Relaxed structures: P2/c ZnWO4(110) on P42/nmc ZrO2(001)

2 cells of ZnWO4(110) on 6 of ZrO2(001), with [001] along [110]; the film is strained by +3.9% and +3.4% in the plane and −3.9% along its normal. The learned potential PET-MAD placed the film on the substrate, for up to three pairs of terminations. DFT then relaxed up to 6 Å on each side of the interface, with the rest of the substrate held and the rest of the film rigid, and the same atoms of each slab alone.

The interface (164 O, 20 W, 20 Zn and 42 Zr atoms), relaxed in r2SCAN+rVV10:
246
Lattice="3.5958 3.5958 0 -10.7875 10.7875 0 0 0 50.4" pbc="T T F"
O -1.817 3.603 7.007
O 1.779 3.603 7.007
O -5.412 7.199 7.007
O -1.817 7.199 7.007
O -9.008 10.795 7.007
O -5.412 10.795 7.007
Zr 1.781 1.804 7.954
Zr -1.815 5.4 7.954
Zr 1.781 5.4 7.954
Zr -5.41 8.995 7.954
Zr -1.815 8.995 7.954
Zr -5.41 12.591 7.954
O -0.016 1.808 8.892
O -3.612 5.404 8.892
O -0.016 5.404 8.892
O -7.208 9 8.892
O -3.612 9 8.892
O -7.208 12.596 8.892
O -1.815 3.605 9.624
O 1.781 3.605 9.624
O -5.41 7.201 9.624
O -1.815 7.201 9.624
O -9.006 10.796 9.624
O -5.41 10.796 9.624
Zr -0.019 3.597 10.594
Zr 3.577 3.597 10.594
Zr -3.615 7.193 10.594
Zr -0.019 7.193 10.594
Zr -7.211 10.789 10.594
Zr -3.615 10.789 10.594
O -0.006 1.799 11.599
O -3.602 5.395 11.599
O -0.007 5.395 11.599
O -7.198 8.991 11.599
O -3.602 8.991 11.599
O -7.198 12.587 11.599
O -1.8 3.596 12.204
O 1.796 3.596 12.204
O -5.395 7.192 12.204
O -1.799 7.192 12.204
O -8.991 10.788 12.204
O -5.395 10.788 12.204
Zr -1.798 1.798 13.214
Zr 1.798 1.798 13.214
Zr -5.394 5.394 13.214
Zr -1.798 5.394 13.214
Zr -8.99 8.99 13.214
Zr -5.394 8.99 13.214
O 0 1.798 14.255
O -3.596 5.394 14.255
O 0 5.394 14.255
O -7.192 8.99 14.255
O -3.596 8.99 14.255
O -7.192 12.585 14.255
O -1.798 3.596 14.773
O 1.798 3.596 14.773
O -5.394 7.192 14.773
O -1.798 7.192 14.773
O -8.99 10.787 14.773
O -5.394 10.787 14.773
Zr 0 0 15.814
Zr -3.596 3.596 15.814
Zr 0 3.596 15.814
Zr -7.192 7.192 15.814
Zr -3.596 7.192 15.814
Zr -7.192 10.787 15.814
O 0 1.798 16.855
O -3.596 5.394 16.855
O 0 5.394 16.855
O -7.192 8.99 16.855
O -3.596 8.99 16.855
O -7.192 12.585 16.855
O -1.798 3.596 17.374
O 1.798 3.596 17.374
O -5.394 7.192 17.374
O -1.798 7.192 17.374
O -8.99 10.787 17.374
O -5.394 10.787 17.374
Zr -1.798 1.798 18.415
Zr 1.798 1.798 18.415
Zr -5.394 5.394 18.415
Zr -1.798 5.394 18.415
Zr -8.99 8.99 18.415
Zr -5.394 8.99 18.415
O -0.012 1.851 19.431
O 0.011 5.381 19.419
O -3.589 5.504 19.44
O -3.599 8.904 19.438
O -7.194 9 19.441
O -7.191 12.544 19.42
O -5.381 10.776 19.935
O 1.816 3.567 20.004
O -1.731 7.215 19.993
O -9.035 10.805 19.997
O -1.839 3.683 20.103
O -5.455 7.165 20.111
Zr -3.544 7.176 20.936
Zr -7.185 10.836 20.947
Zr 0.037 3.59 21.001
Zr -0.011 0.027 21.075
Zr -0.003 7.16 21.139
Zr -3.661 10.813 21.078
O -0.347 1.843 21.979
O 0.127 5.348 21.966
O -3.831 8.918 22.03
O -7.343 9.073 22.01
O -7.206 12.578 21.983
O -3.941 5.454 22.084
O -5.453 10.788 22.487
O -2.015 7.091 22.62
O -9.171 10.874 22.66
O 1.728 3.502 22.774
O -2.164 3.688 22.974
O -5.971 7.268 23.032
Zr -5.387 12.558 23.548
Zr -2.146 8.953 23.579
Zr 1.692 5.338 23.683
Zr -5.551 9.177 23.723
Zr 1.722 1.725 23.771
Zr -2.421 5.486 23.822
O -0.392 5.484 24.41
O -0.105 2.023 24.516
O -7.091 12.809 24.523
O -7.369 9.641 24.626
O -4.2 5.37 24.743
O -3.805 8.547 24.71
O -5.316 10.919 25.064
O 1.152 4.548 25.895
O -2.091 6.266 25.86
O -8.712 11.757 25.869
W -6.888 11.258 26.096
W -0.369 5.602 26.369
Zn -3.532 7.517 26.392
Zn 1.488 2.749 26.572
O -3.255 3.537 26.839
O -5.426 7.276 26.89
O -6.143 12.552 27.01
O -0.183 2.027 27.146
O -6.991 10.067 27.441
O -0.999 4.727 27.82
O -2.772 8.555 27.977
O 2.583 3.196 28.126
W -5.991 6.831 28.514
Zn -8.588 9.497 28.526
Zn -3.002 4.249 28.633
O -4.09 10.966 28.61
W -0.562 1.449 28.749
O -3.732 6.136 28.709
O -9.189 11.493 28.799
O 1.363 5.626 28.905
O -5.081 8.157 29.482
O -1.193 6.899 29.552
O -6.591 12.097 29.591
O 0.39 2.745 29.692
W -2.853 7.461 29.711
W -8.231 12.78 29.726
Zn -0.206 4.687 29.786
Zn -5.661 10.117 29.763
O -2.449 9.304 30.264
O 3.018 3.815 30.384
O -2.142 4.21 30.44
O -7.567 9.527 30.404
O -3.336 6.919 31.387
O -8.729 12.313 31.387
O 0.51 5.381 31.511
O -4.883 10.775 31.511
Zn 0.148 0.928 32.049
Zn -5.246 6.322 32.049
W -2.652 3.651 32.104
W -8.046 9.044 32.104
O -0.503 2.902 32.248
O -0.727 7.811 32.227
O -5.897 8.296 32.248
O -6.121 13.205 32.227
O -1.732 4.966 33.035
O -7.126 10.36 33.035
O 2.084 3.651 33.053
O -3.309 9.044 33.053
W 0.414 4.219 33.179
Zn -2.387 6.94 33.236
W -4.98 9.613 33.179
Zn -7.781 12.333 33.236
O 0.85 6.084 33.771
O -4.543 11.478 33.771
O -4.297 6.339 33.894
O -9.69 11.732 33.894
O -0.091 3.709 34.851
O -5.485 9.102 34.851
O -1.639 7.565 34.975
O -7.032 12.959 34.975
Zn -2.002 3.112 35.513
Zn -7.395 8.506 35.513
W -4.801 5.834 35.568
W -10.195 11.228 35.568
O 2.518 4.601 35.691
O -2.653 5.085 35.712
O -2.876 9.995 35.691
O -8.046 10.479 35.712
O 1.512 1.756 36.499
O -0.065 5.834 36.517
O -3.882 7.15 36.499
O -5.459 11.228 36.517
W -1.735 6.403 36.643
W -7.129 11.796 36.643
Zn 0.857 3.729 36.699
Zn -4.537 9.123 36.699
O -1.299 8.268 37.235
O -6.693 13.661 37.235
O -1.052 3.128 37.358
O -6.446 8.522 37.358
O -2.237 5.887 38.305
O -7.631 11.28 38.305
O 1.587 4.359 38.453
O -3.807 9.753 38.453
W -1.571 2.591 39.002
Zn -4.182 5.345 38.989
W -6.965 7.984 39.002
Zn -9.576 10.739 38.989
O 0.374 6.775 39.148
O -5.02 12.169 39.148
O 0.595 1.917 39.197
O -4.799 7.311 39.197
O -2.207 8.049 40.008
O -7.6 13.443 40.008
O -0.705 3.898 40.054
Zn -1.361 5.866 40.135
O -6.099 9.291 40.054
Zn -6.755 11.26 40.135
W 1.525 3.214 40.171
W -3.869 8.608 40.171
O 1.935 5.078 40.734
O -3.459 10.471 40.734
O -3.232 5.349 40.783
O -8.626 10.743 40.783
O 1.018 2.749 41.816
O -4.376 8.143 41.816
O -0.825 6.487 41.869
O -6.219 11.88 41.869
Zn -0.846 2.643 42.107
Zn -6.24 8.037 42.107
W -3.534 4.367 42.3
W -8.928 9.761 42.3
O -1.979 3.782 43.025
O -7.373 9.175 43.025
O -4.466 5.297 43.401
O -9.859 10.69 43.401

The strained slab of P2/c ZnWO4(110) alone (80 O, 20 W and 20 Zn atoms), relaxed in r2SCAN+rVV10:
120
Lattice="3.5958 3.5958 0 -10.7875 10.7875 0 0 0 32" pbc="T T F"
O -5.894 10.48 6.838
O 0.558 4.419 7.447
O -2.129 6.017 7.453
O -8.118 12.118 7.605
Zn 1.569 2.796 8.084
W -6.579 11.336 8.147
W -0.589 5.526 8.255
Zn -3.349 7.113 8.456
O -3.434 3.479 8.648
O -5.26 7.224 8.625
O -5.459 12.649 8.581
O -0.108 1.977 8.706
O -6.665 10.208 9.626
O -2.645 8.523 9.724
O 2.619 3.248 9.78
O -1.1 4.729 9.765
W -0.495 1.46 10.348
W -5.874 6.82 10.255
Zn -8.475 9.634 10.33
Zn -3.02 4.141 10.442
O -3.601 6.125 10.411
O -3.941 10.968 10.369
O -9.175 11.563 10.521
O 1.422 5.637 10.552
O -4.95 8.128 11.232
O 0.427 2.78 11.337
O -6.584 12.293 11.314
O -1.14 6.898 11.375
Zn -5.64 10.162 11.415
W -2.798 7.483 11.497
W -8.246 12.882 11.483
Zn -0.131 4.678 11.574
O -2.363 9.305 12.009
O 2.976 3.909 12.09
O -2.117 4.207 12.21
O -7.535 9.552 12.18
O -3.322 6.936 13.139
O -8.716 12.33 13.139
O 0.524 5.399 13.263
O -4.87 10.792 13.263
Zn 0.161 0.945 13.801
Zn -5.233 6.339 13.801
W -2.638 3.668 13.856
W -8.032 9.062 13.856
O -0.49 2.919 14
O -0.714 7.828 13.979
O -5.884 8.313 14
O -6.107 13.222 13.979
O 2.098 3.668 14.805
O -1.719 4.983 14.787
O -3.296 9.061 14.805
O -7.113 10.377 14.787
W 0.427 4.236 14.931
W -4.966 9.63 14.931
Zn -2.374 6.957 14.988
Zn -7.768 12.35 14.988
O 0.864 6.101 15.523
O -4.53 11.495 15.523
O -4.283 6.356 15.646
O -9.677 11.749 15.646
O -0.078 3.726 16.602
O -5.471 9.119 16.602
O -1.625 7.582 16.727
O -7.019 12.976 16.727
Zn -1.988 3.129 17.265
W -4.788 5.851 17.32
Zn -7.382 8.523 17.265
W -10.181 11.245 17.32
O 2.531 4.618 17.443
O -2.863 10.012 17.443
O -2.639 5.102 17.464
O -8.033 10.496 17.464
O 1.526 1.773 18.25
O -0.051 5.851 18.269
O -3.868 7.167 18.25
O -5.445 11.245 18.269
W -1.722 6.42 18.395
W -7.116 11.813 18.395
Zn 0.871 3.746 18.451
Zn -4.523 9.14 18.451
O -1.285 8.285 18.987
O -6.679 13.678 18.987
O -1.039 3.145 19.11
O -6.432 8.539 19.11
O -2.223 5.904 20.057
O -7.617 11.297 20.057
O 1.601 4.376 20.204
O -3.793 9.77 20.204
Zn -4.168 5.362 20.741
Zn -9.562 10.756 20.741
W -1.557 2.608 20.754
W -6.951 8.002 20.754
O 0.608 1.934 20.948
O 0.387 6.792 20.9
O -4.786 7.328 20.948
O -5.007 12.186 20.9
O -0.691 3.915 21.806
O -2.193 8.066 21.759
O -6.085 9.308 21.806
O -7.587 13.46 21.759
W 1.539 3.231 21.923
Zn -1.348 5.883 21.887
W -3.855 8.625 21.923
Zn -6.742 11.277 21.887
O 1.948 5.095 22.486
O -3.219 5.366 22.535
O -3.445 10.488 22.486
O -8.612 10.76 22.535
O 1.031 2.767 23.568
O -0.812 6.504 23.621
O -4.362 8.16 23.568
O -6.206 11.897 23.621
Zn -0.833 2.66 23.859
Zn -6.227 8.054 23.859
W -3.52 4.385 24.052
W -8.914 9.778 24.052
O -1.966 3.799 24.777
O -7.359 9.192 24.777
O -4.452 5.314 25.153
O -9.846 10.707 25.153

The interface (164 O, 20 W, 20 Zn and 42 Zr atoms), relaxed in r2SCAN+rVV10:
246
Lattice="3.5958 3.5958 0 -10.7875 10.7875 0 0 0 50.4" pbc="T T F"
O -1.817 3.603 6.997
O 1.779 3.603 6.997
O -5.412 7.199 6.997
O -1.817 7.199 6.997
O -9.008 10.795 6.997
O -5.412 10.795 6.997
Zr 1.781 1.804 7.945
Zr -1.815 5.4 7.945
Zr 1.781 5.4 7.945
Zr -5.41 8.995 7.945
Zr -1.815 8.995 7.945
Zr -5.41 12.591 7.945
O -0.016 1.808 8.882
O -3.612 5.404 8.882
O -0.016 5.404 8.882
O -7.208 9 8.882
O -3.612 9 8.882
O -7.208 12.596 8.882
O -1.815 3.605 9.614
O 1.781 3.605 9.614
O -5.41 7.201 9.614
O -1.815 7.201 9.614
O -9.006 10.796 9.614
O -5.41 10.796 9.614
Zr -0.019 3.597 10.585
Zr 3.577 3.597 10.585
Zr -3.615 7.193 10.585
Zr -0.019 7.193 10.585
Zr -7.211 10.789 10.585
Zr -3.615 10.789 10.585
O -0.006 1.799 11.59
O -3.602 5.395 11.59
O -0.007 5.395 11.59
O -7.198 8.991 11.59
O -3.602 8.991 11.59
O -7.198 12.587 11.59
O -1.8 3.596 12.195
O 1.796 3.596 12.195
O -5.395 7.192 12.195
O -1.799 7.192 12.195
O -8.991 10.788 12.195
O -5.395 10.788 12.195
Zr -1.798 1.798 13.204
Zr 1.798 1.798 13.204
Zr -5.394 5.394 13.204
Zr -1.798 5.394 13.204
Zr -8.99 8.99 13.204
Zr -5.394 8.99 13.204
O 0 1.798 14.245
O -3.596 5.394 14.245
O 0 5.394 14.245
O -7.192 8.99 14.245
O -3.596 8.99 14.245
O -7.192 12.585 14.245
O -1.798 3.596 14.764
O 1.798 3.596 14.764
O -5.394 7.192 14.764
O -1.798 7.192 14.764
O -8.99 10.787 14.764
O -5.394 10.787 14.764
Zr 0 0 15.805
Zr -3.596 3.596 15.805
Zr 0 3.596 15.805
Zr -7.192 7.192 15.805
Zr -3.596 7.192 15.805
Zr -7.192 10.787 15.805
O 0 1.798 16.846
O -3.596 5.394 16.846
O 0 5.394 16.846
O -7.192 8.99 16.846
O -3.596 8.99 16.846
O -7.192 12.585 16.846
O -1.798 3.596 17.364
O 1.798 3.596 17.364
O -5.394 7.192 17.364
O -1.798 7.192 17.364
O -8.99 10.787 17.364
O -5.394 10.787 17.364
Zr -1.798 1.798 18.405
Zr 1.798 1.798 18.405
Zr -5.394 5.394 18.405
Zr -1.798 5.394 18.405
Zr -8.99 8.99 18.405
Zr -5.394 8.99 18.405
O -0.02 1.619 19.346
O -3.594 5.347 19.431
O -7.176 9.025 19.431
O -3.604 9.029 19.418
O -7.195 12.631 19.45
O 0.02 5.487 19.488
O -5.365 7.202 19.942
O -1.827 7.193 19.922
O 1.717 3.559 19.964
O -8.95 10.794 19.979
O -1.722 3.699 20.121
O -5.377 10.846 20.065
Zr -0.031 0.051 20.916
Zr -7.131 7.21 21.007
Zr -0.069 7.24 20.97
Zr -3.586 7.253 21.036
Zr -7.213 10.833 21.02
Zr 0.055 3.836 21.165
O -0.049 1.891 21.856
O -3.354 9.041 21.931
O -7.142 9.025 22.027
O -6.923 12.645 22.039
O -3.609 5.387 22.051
O 0.435 5.608 22.127
O 2.024 3.561 22.538
O -1.804 7.168 22.515
O -5.276 7.307 22.55
O -8.796 10.996 22.625
O -5.155 10.703 22.916
O -1.306 3.805 23.041
Zr -1.301 1.831 23.511
Zr -5.372 5.477 23.526
Zr -8.85 9.073 23.471
Zr -2.039 5.558 23.772
Zr -8.569 12.717 23.756
Zr -5.575 8.916 23.864
O 0.456 1.622 24.447
O -3.576 8.556 24.544
O -7.356 9.496 24.599
O -3.772 5.444 24.73
O -6.792 12.548 24.868
O 1.792 4.094 25.036
O -0.881 6.371 25.021
O -6.085 6.991 24.983
O -5.309 9.441 25.991
O -0.327 3.644 26.271
W -3.464 9.644 26.269
Zn -6.223 11.925 26.647
W 1.598 3.838 26.843
Zn -1.025 6.911 26.763
O -7.808 7.938 26.805
O 2.064 2.13 26.868
O -2.874 8.058 26.901
O 0.98 6.125 26.977
O -0.536 1.054 27.532
O -5.723 6.981 27.497
O -7.257 10.489 27.541
O -2.133 5.278 27.598
W -1.434 3.634 27.76
Zn -3.881 6.439 27.813
W -6.446 8.878 27.835
Zn -9.362 11.409 27.959
O -4.728 9.374 28.365
O -6.258 13.123 28.418
O 0.521 3.927 28.466
O -0.85 7.839 28.482
O -7.119 8.459 29.447
O -1.744 3.039 29.485
O -3.225 6.958 29.586
O -8.603 12.283 29.582
Zn 1.306 4.767 30.104
Zn -4.046 10.097 30.089
W -1.353 7.353 30.157
W -6.748 12.722 30.156
O -0.271 0.48 30.275
O -0.808 5.678 30.267
O -5.686 5.903 30.287
O -6.176 11.06 30.288
O 0.458 3.076 31.113
O -3.62 4.653 31.095
O -4.936 8.47 31.113
O -9.014 10.047 31.095
W 1.026 1.405 31.239
W -4.368 6.799 31.239
Zn -1.647 3.998 31.296
Zn -7.041 9.392 31.296
O -2.503 7.236 31.831
O -7.896 12.63 31.831
O 1.347 5.684 31.954
O -4.046 11.078 31.954
O 0.515 0.9 32.911
O -4.878 6.294 32.911
O -1.022 4.747 33.035
O -6.416 10.14 33.035
W 0.843 5.18 33.628
Zn -1.879 7.98 33.573
W -4.551 10.574 33.628
Zn -7.273 13.373 33.573
O 1.408 3.509 33.751
O -3.501 3.733 33.772
O -3.986 8.903 33.751
O -8.895 9.126 33.772
O -1.437 2.504 34.559
O -2.753 6.321 34.577
O -6.831 7.897 34.559
O -8.146 11.714 34.577
W -2.184 4.65 34.703
W -7.578 10.044 34.703
Zn 0.536 1.849 34.76
Zn -4.857 7.242 34.76
O -0.319 5.086 35.295
O -5.713 10.48 35.295
O 3.531 3.535 35.418
O -1.863 8.929 35.418
O -2.695 4.145 36.374
O -8.089 9.539 36.374
O 1.162 2.597 36.499
O -4.232 7.991 36.499
Zn 0.304 5.83 37.037
Zn -5.09 11.224 37.037
W 3.027 3.031 37.092
W -2.367 8.425 37.092
O -1.318 1.583 37.236
O -1.802 6.754 37.215
O -6.712 6.977 37.236
O -7.196 12.147 37.215
O -4.646 5.739 38.019
O -10.04 11.133 38.019
O -0.54 4.141 38.072
O -5.934 9.535 38.072
W 0.023 2.471 38.152
W -5.371 7.865 38.152
Zn -2.643 5.111 38.281
Zn -8.037 10.504 38.281
O 1.875 2.922 38.745
O -3.519 8.316 38.745
O -3.18 3.234 38.895
O -8.573 8.628 38.895
O -0.48 1.926 39.845
O -5.874 7.32 39.845
O -1.91 5.989 39.886
O -7.304 11.382 39.886
Zn 2.649 3.539 40.452
Zn -2.745 8.933 40.452
W -0.205 6.478 40.591
W -5.598 11.871 40.591
O 0.567 4.837 40.85
O -4.43 4.891 40.776
O -4.827 10.231 40.85
O -9.823 10.285 40.776
Zn -0.501 3.297 41.225
Zn -5.895 8.691 41.225
O 1.638 2.212 41.548
O -2.355 3.789 41.538
O -3.756 7.605 41.548
O -7.749 9.183 41.538
W -3.117 5.897 41.862
W -8.511 11.291 41.862
O -1.328 6.257 42.23
O -6.722 11.65 42.23
O -3.735 5.562 43.403
O -9.129 10.956 43.403

The strained slab of P2/c ZnWO4(110) alone (80 O, 20 W and 20 Zn atoms), relaxed in r2SCAN+rVV10:
120
Lattice="3.5958 3.5958 0 -10.7875 10.7875 0 0 0 32" pbc="T T F"
O -2.766 9.682 6.716
O 2.242 4.339 6.801
O -5.158 8.957 7.944
O -0.224 3.716 7.97
W -3.398 9.37 8.249
W 1.588 4.043 8.337
O -2.742 7.653 8.58
O -7.701 7.775 8.629
O 2.121 2.348 8.684
O 0.865 6.137 8.671
Zn -0.987 6.657 8.835
Zn -5.863 11.826 9.147
O -7.019 10.332 9.333
O -0.676 1.437 9.441
O -2.058 5.087 9.408
O -5.649 6.739 9.391
W -1.267 3.431 9.618
Zn -3.79 6.21 9.749
W -6.272 8.704 9.654
Zn -9.584 11.821 9.808
O 0.439 3.906 10.323
O -6.252 13.308 10.327
O -0.848 7.859 10.416
O -4.629 9.205 10.357
O -1.83 3.041 11.331
O -7.062 8.375 11.284
O -3.202 6.927 11.484
O -8.607 12.318 11.461
Zn 1.254 4.759 11.917
Zn -3.998 10.107 11.994
W -6.76 12.781 12.048
W -1.34 7.343 12.081
O -6.183 11.115 12.112
O -0.276 0.508 12.172
O -0.8 5.662 12.178
O -5.666 5.893 12.204
O 0.468 3.085 13.005
O -3.61 4.662 12.987
O -4.926 8.479 13.005
O -9.004 10.056 12.987
W 1.036 1.415 13.131
W -4.357 6.808 13.131
Zn -1.637 4.007 13.188
Zn -7.03 9.401 13.188
O -2.492 7.245 13.724
O -7.886 12.639 13.724
O 1.358 5.694 13.846
O -4.036 11.087 13.846
O 0.526 0.91 14.803
O -4.868 6.303 14.803
O -1.011 4.756 14.927
O -6.405 10.149 14.927
W 0.854 5.189 15.521
Zn -1.869 7.989 15.465
W -4.54 10.583 15.521
Zn -7.262 13.383 15.465
O 1.418 3.518 15.643
O -3.975 8.912 15.643
O -3.491 3.742 15.665
O -8.885 9.136 15.665
O -1.427 2.513 16.451
O -2.742 6.33 16.469
O -6.82 7.907 16.451
O -8.136 11.723 16.469
W -2.174 4.659 16.595
W -7.568 10.053 16.595
Zn 0.547 1.858 16.652
Zn -4.847 7.252 16.652
O -0.309 5.096 17.188
O -5.702 10.489 17.188
O 3.542 3.544 17.31
O -1.852 8.938 17.31
O -2.684 4.154 18.267
O -8.078 9.548 18.267
O 1.172 2.607 18.391
O -4.222 8 18.391
Zn 0.315 5.84 18.929
Zn -5.079 11.233 18.929
W 3.037 3.04 18.985
W -2.357 8.434 18.985
O -1.307 1.593 19.129
O -1.792 6.763 19.107
O -6.701 6.986 19.129
O -7.186 12.157 19.107
O -4.636 5.748 19.912
O -10.03 11.142 19.912
W 0.033 2.481 20.044
O -0.53 4.15 19.965
W -5.361 7.874 20.044
O -5.923 9.544 19.965
Zn -2.632 5.12 20.173
Zn -8.026 10.514 20.173
O 1.885 2.931 20.637
O -3.508 8.325 20.637
O -3.169 3.243 20.788
O -8.563 8.637 20.788
O -0.47 1.936 21.738
O -5.864 7.329 21.738
O -1.9 5.998 21.778
O -7.294 11.392 21.778
Zn 2.659 3.548 22.345
Zn -2.734 8.942 22.345
W -0.194 6.487 22.484
W -5.588 11.881 22.484
O 0.578 4.847 22.742
O -4.419 4.9 22.669
O -4.816 10.24 22.742
O -9.813 10.294 22.669
Zn -0.491 3.306 23.117
Zn -5.884 8.7 23.117
O 1.649 2.221 23.44
O -2.345 3.798 23.43
O -3.745 7.615 23.44
O -7.739 9.192 23.43
W -3.106 5.906 23.755
W -8.5 11.3 23.755
O -1.317 6.266 24.123
O -6.711 11.659 24.123
O -3.725 5.571 25.295
O -9.119 10.965 25.295
